Relaxed structures from a DFT study of NbBr4 (C2/m)

They can include metastable forms and reference structures, such as a clean host or a free molecule. Learned potentials proposed many of the starting structures, and made any amorphous part.

A crystal (NbBr4), relaxed in rev-vdW-DF2:
{"group": "C2/m", "cell": {"a": 12.46, "b": 7.181, "c": 8.744, "beta": 131.63}, "sites": [["Br", "4i", 0.1901, 0.5, 0.155], ["Br", "4i", 0.2187, 0, 0.1772], ["Br", "8j", 0.0338, 0.2447, 0.312], ["Nb", "4g", 0, 0.2166, 0]]}
